Relaxed structures: Cc Cu2GeS3(010) on Cc Cu2SiS3(010)

1 cell of Cu2GeS3(010) on 1 of Cu2SiS3(010), with [001] along [001]; the film is strained by −1.2% and −2.6% in the plane and +1.7% along its normal. The learned potential PET-MAD placed the film on the substrate, for up to three pairs of terminations. DFT then relaxed up to 6 Å on each side of the interface, with the rest of the substrate held and the rest of the film rigid, and the same atoms of each slab alone.

The interface (32 Cu, 8 Ge, 48 S and 8 Si atoms), relaxed in r2SCAN+rVV10:
96
Lattice="6.2664 0 0 -1.9758 5.9656 0 0 0 57.6" pbc="T T F"
S 0.128 2.326 7.023
S 2.093 5.192 7.155
Cu 5.871 0.334 7.902
Si 1.754 3.282 7.87
S 3.193 2.322 9.04
Cu -0.787 2.967 9.005
Cu 1.22 5.957 9.131
S -0.974 5.27 9.307
Cu 2.164 2.993 10.946
Si 0.097 0.13 10.996
S 0.008 2.228 11.033
S 2.293 5.309 11.103
S -0.844 5.3 12.791
Si 3.219 0.141 12.89
S 3.131 2.234 12.884
Cu -0.987 2.99 12.921
S 2.131 5.275 14.595
Cu 6.254 0.014 14.662
S -0.014 2.292 14.843
Cu 2.132 2.997 14.776
Cu 3.134 0.007 16.517
Si -0.903 3.124 16.549
S 3.277 2.317 16.647
S -0.99 5.216 16.553
S 0.144 2.317 18.325
Si 2.231 3.124 18.423
S 2.143 5.216 18.418
Cu 0.001 0.007 18.454
S 3.119 2.292 20.129
Cu 5.266 2.997 20.195
Cu 3.12 0.014 20.31
S -1.002 5.275 20.376
Si 0.085 0.141 22.082
S -0.002 2.234 22.087
Cu 2.146 2.99 22.051
S 2.289 5.3 22.18
S 3.144 2.237 23.939
S -0.841 5.301 23.86
Si 3.221 0.142 23.956
Cu -0.974 2.999 23.992
Cu 6.261 0.011 25.729
S 2.137 5.275 25.663
Cu 2.144 3.002 25.823
S 0.001 2.288 25.909
Cu 3.135 0.018 27.578
Si -0.918 3.11 27.608
S -0.989 5.21 27.622
S 3.286 2.304 27.66
S 0.042 2.301 29.422
Cu 6.259 0.018 29.512
Ge 2.218 3.143 29.544
S 2.125 5.33 29.512
Cu 5.261 3.02 31.318
Cu 3.123 0.044 31.427
S 3.132 2.3 31.353
S -0.978 5.281 31.41
Ge 0.063 0.145 33.218
S -0.043 2.336 33.246
Cu 2.117 3.002 33.241
S 2.199 5.27 33.289
S -0.932 5.276 35.141
Ge 3.196 0.146 35.205
S 3.091 2.333 35.166
Cu 5.25 3.002 35.181
Cu -0.011 0.051 37.012
S 2.15 5.291 37.018
S 0.005 2.308 37.08
Cu 2.134 3.034 37.085
Cu 3.108 0.024 38.911
Ge -0.924 3.126 38.895
S -1.027 5.314 38.932
S 3.189 2.298 38.958
S 0.056 2.293 40.819
S 2.103 5.316 40.844
Cu 6.238 0.019 40.859
Ge 2.208 3.128 40.883
S 3.138 2.308 42.696
Cu -0.999 3.034 42.69
Cu 3.122 0.051 42.764
S -0.983 5.29 42.758
Ge 0.064 0.143 44.573
S -0.039 2.331 44.611
Cu 2.12 3.007 44.59
S 2.201 5.28 44.636
S 3.075 2.329 46.535
Cu 5.236 3.012 46.517
S -0.942 5.294 46.51
Ge 3.199 0.138 46.554
S 0 2.352 48.445
S 2.159 5.278 48.355
Cu 0.033 0.067 48.455
Cu 2.22 2.976 48.557
Cu 2.723 0.346 49.723
Ge 4.882 3.292 49.844
S -1.095 5.329 50.482
S 3.094 2.355 50.59

The strained slab of Cc Cu2GeS3(010) alone (16 Cu, 8 Ge and 24 S atoms), relaxed in r2SCAN+rVV10:
48
Lattice="6.2664 0 0 -1.9758 5.9656 0 0 0 34.56" pbc="T T F"
S -0.042 2.323 6.561
S 2.033 5.325 6.68
Cu 5.853 0.324 7.422
Ge 1.705 3.303 7.393
Cu -0.867 2.996 8.572
Cu 3.156 0.06 8.684
S 3.167 2.345 8.719
S -0.977 5.281 8.817
Ge 0.064 0.143 10.622
S -0.054 2.336 10.63
Cu 2.122 2.999 10.627
S 2.187 5.289 10.66
S -0.937 5.271 12.533
Ge 3.191 0.141 12.597
S 3.086 2.328 12.558
Cu 5.246 2.997 12.573
Cu -0.015 0.046 14.404
S 2.145 5.286 14.41
S 0 2.303 14.472
Cu 2.129 3.029 14.478
Cu 3.103 0.019 16.304
Ge -0.929 3.121 16.287
S -1.032 5.309 16.325
S 3.184 2.293 16.35
S 0.051 2.288 18.212
S 2.098 5.311 18.237
Cu 6.234 0.014 18.252
Ge 2.203 3.124 18.276
S 3.133 2.303 20.089
Cu -1.003 3.029 20.083
Cu 3.117 0.046 20.156
S -0.988 5.286 20.15
Ge 0.059 0.138 21.966
S -0.044 2.326 22.003
Cu 2.115 3.002 21.982
S 2.196 5.276 22.029
Ge 3.195 0.133 23.946
S 3.071 2.325 23.927
Cu 5.231 3.007 23.909
S -0.946 5.289 23.902
S 2.154 5.273 25.748
Cu 0.028 0.062 25.847
S -0.005 2.347 25.838
Cu 2.216 2.971 25.95
Cu 2.718 0.341 27.115
Ge 4.877 3.288 27.237
S -1.1 5.324 27.875
S 3.089 2.35 27.983
